Relaxed surfaces of ScTi4N6 (C2/m)

Miller indices refer to the conventional cell with roughly a = 5.2 Å, b = 9.0 Å, c = 5.2 Å, beta = 109.5°. A slab's termination, or an adsorbate's site, needn't be the most stable one. Unless it was free, the lattice is the bulk crystal's, which may come from another functional.

A (10-1) slab (30 N, 5 Sc and 20 Ti atoms), relaxed in r2SCAN:
55
Lattice="5.9532 0 0 0 9.0947 0 0 0 23.4363" pbc="T T F"
N 1.474 0 7.325
Sc 2.991 4.547 7.326
N 4.482 0 7.489
N 4.401 2.83 7.522
N 4.401 6.265 7.522
Ti 0.043 1.529 7.635
N 1.55 2.832 7.551
N 1.55 6.263 7.551
Ti 0.043 7.565 7.635
Ti 2.947 1.459 7.674
Ti 2.947 7.636 7.674
N 2.985 4.547 9.419
Ti 4.48 3.116 9.54
Ti 4.48 5.979 9.54
Sc 4.489 0 9.64
N 3.021 1.62 9.613
N 5.943 1.628 9.559
Ti 1.508 3.075 9.585
N 0.022 4.547 9.621
Ti 1.508 6.02 9.585
N 3.021 7.475 9.613
N 5.943 7.467 9.559
N 1.503 0 11.725
N 4.503 0 11.711
Ti 0.027 1.471 11.718
Ti 3.003 1.573 11.718
N 1.485 2.898 11.708
N 4.522 2.898 11.728
Sc 0.027 4.547 11.718
N 1.485 6.196 11.708
N 4.522 6.196 11.728
Ti 3.003 7.522 11.718
Ti 0.027 7.624 11.718
Sc 1.517 0 13.796
N 2.985 1.62 13.824
N 0.031 4.547 13.816
N 2.985 7.475 13.824
N 0.063 1.628 13.877
Ti 1.527 3.116 13.896
Ti 4.498 3.075 13.851
Ti 1.527 5.979 13.896
Ti 4.498 6.02 13.851
N 0.063 7.467 13.877
N 3.021 4.547 14.018
Ti 0.011 1.529 15.801
Ti 3.059 1.459 15.762
Ti 0.011 7.565 15.801
Ti 3.059 7.636 15.762
N 1.525 0 15.947
N 1.606 2.83 15.914
N 4.457 2.832 15.885
N 1.606 6.265 15.914
N 4.457 6.263 15.885
N 4.532 0 16.112
Sc 3.015 4.547 16.111

A (10-1) slab with N2 beyond the crystal's formula (62 N, 10 Sc and 40 Ti atoms), relaxed in r2SCAN:
112
Lattice="5.9532 0 0 0 18.1894 0 0 0 27.5919" pbc="T T F"
N 2.033 13.643 8.403
N 3.062 13.642 9.289
N 2.973 4.547 9.41
Sc 4.472 9.097 9.399
Sc 4.471 18.187 9.399
N 3.046 1.725 9.634
N 5.898 1.723 9.609
N 0.027 4.547 9.572
N 3.046 7.37 9.634
N 5.898 7.372 9.609
N 3.044 10.784 9.611
N 5.888 10.791 9.575
Ti 1.508 12.057 9.562
N 5.847 13.642 9.638
Ti 1.507 15.227 9.562
N 3.044 16.501 9.611
N 5.888 16.494 9.575
Ti 1.542 3.022 9.717
Ti 1.542 6.073 9.717
Ti 4.445 3.093 9.753
Ti 4.445 6.002 9.753
Ti 4.48 12.172 9.767
Ti 4.48 15.112 9.767
N 4.483 0.009 11.493
N 4.483 9.085 11.493
Ti 0.021 1.432 11.606
N 1.488 2.918 11.642
N 1.488 6.176 11.642
Ti 0.021 7.663 11.606
Ti 0.04 10.532 11.618
Ti 2.983 10.575 11.635
N 1.491 11.992 11.632
N 1.491 15.292 11.632
Ti 2.983 16.709 11.636
Ti 0.04 16.753 11.619
N 1.521 -0.001 11.698
Ti 3.012 1.476 11.666
N 4.523 2.925 11.697
Sc 0.035 4.547 11.724
N 4.523 6.17 11.696
Ti 3.012 7.618 11.666
N 1.521 9.095 11.698
N 4.529 12.008 11.696
Sc 0.094 13.642 11.696
N 4.529 15.276 11.696
Sc 1.528 0 13.796
N 2.984 1.649 13.789
N 0.071 1.655 13.815
Ti 4.497 2.975 13.81
Ti 1.519 3.073 13.815
N 0.053 4.547 13.796
N 3.008 4.547 13.815
Ti 1.519 6.021 13.815
Ti 4.497 6.119 13.81
N 0.071 7.44 13.815
N 2.984 7.446 13.789
Sc 1.528 9.095 13.796
N 0.072 10.744 13.803
N 2.985 10.75 13.777
Ti 4.512 12.07 13.782
Ti 1.538 12.168 13.777
N 0.049 13.642 13.777
N 3.003 13.642 13.796
Ti 1.538 15.116 13.777
Ti 4.512 15.214 13.782
N 0.072 16.54 13.803
N 2.985 16.534 13.777
N 1.535 0.001 15.894
N 4.481 2.914 15.896
Sc 2.962 4.547 15.896
N 4.481 6.181 15.896
N 1.535 9.094 15.894
Ti 0.044 10.571 15.926
N 4.487 12.02 15.895
Sc 3.022 13.642 15.868
N 4.487 15.264 15.895
Ti 0.044 16.713 15.926
Ti 3.016 1.437 15.973
Ti 0.073 1.48 15.956
N 1.565 2.897 15.96
N 1.565 6.198 15.96
Ti 0.073 7.614 15.957
Ti 3.016 7.658 15.973
Ti 3.035 10.526 15.985
N 1.568 12.013 15.95
N 1.568 15.271 15.95
Ti 3.035 16.758 15.986
N 4.526 9.104 16.099
N 4.526 18.18 16.099
Ti 4.53 3.077 17.825
Ti 4.53 6.018 17.825
Ti 4.564 12.187 17.839
Ti 4.565 15.097 17.839
Ti 1.514 12.116 17.875
Ti 1.514 15.168 17.875
N 0.012 1.689 17.981
N 3.122 1.696 18.017
Ti 1.549 2.962 18.03
N 3.163 4.547 17.954
Ti 1.549 6.132 18.03
N 0.012 7.406 17.981
N 3.121 7.399 18.017
N 0.011 10.819 17.958
N 3.111 10.818 17.983
N 3.029 13.642 18.02
N 0.011 16.465 17.958
N 3.111 16.466 17.983
Sc 4.538 0.002 18.193
Sc 4.538 9.092 18.193
N 0.083 13.642 18.182
N 5.947 4.547 18.303
N 1.023 4.546 19.189

A (10-1) slab with N2 beyond the crystal's formula (32 N, 5 Sc and 20 Ti atoms), relaxed in r2SCAN:
57
Lattice="5.9532 0 0 0 9.0947 0 0 0 27.5919" pbc="T T F"
N 2.035 4.548 8.396
N 3.046 4.548 9.304
Sc 4.448 0 9.397
N 3.038 1.7 9.617
N 5.881 1.704 9.584
Ti 1.507 2.966 9.563
N 5.844 4.548 9.644
Ti 1.507 6.129 9.563
N 3.038 7.396 9.617
N 5.881 7.391 9.584
Ti 4.476 3.079 9.773
Ti 4.476 6.017 9.773
N 4.481 0 11.492
Ti 0.036 1.436 11.607
Ti 2.987 1.486 11.644
N 1.488 2.894 11.641
N 1.488 6.201 11.641
Ti 2.986 7.609 11.644
Ti 0.036 7.659 11.607
N 1.517 0 11.698
N 4.53 2.912 11.703
Sc 0.1 4.548 11.7
N 4.53 6.183 11.703
Sc 1.528 0 13.796
N 0.072 1.654 13.815
N 2.985 1.654 13.777
Ti 4.505 2.984 13.796
Ti 1.528 3.067 13.796
N 0.047 4.547 13.782
N 3.009 4.547 13.81
Ti 1.528 6.027 13.796
Ti 4.505 6.111 13.796
N 0.072 7.441 13.815
N 2.985 7.441 13.777
N 1.54 0 15.894
Ti 0.07 1.485 15.947
N 4.48 2.912 15.889
Sc 2.957 4.547 15.892
N 4.48 6.183 15.889
Ti 0.07 7.609 15.948
Ti 3.021 1.436 15.985
N 1.568 2.894 15.951
N 1.568 6.2 15.951
Ti 3.02 7.658 15.985
N 4.529 0 16.1
Ti 4.534 3.078 17.819
Ti 4.534 6.016 17.819
N 3.166 4.547 17.948
N 0.019 1.699 17.975
N 3.129 1.703 18.008
Ti 1.549 2.966 18.029
Ti 1.549 6.128 18.029
N 0.019 7.395 17.975
N 3.129 7.39 18.008
Sc 4.561 0 18.195
N 0.011 4.547 18.288
N 1.021 4.547 19.196
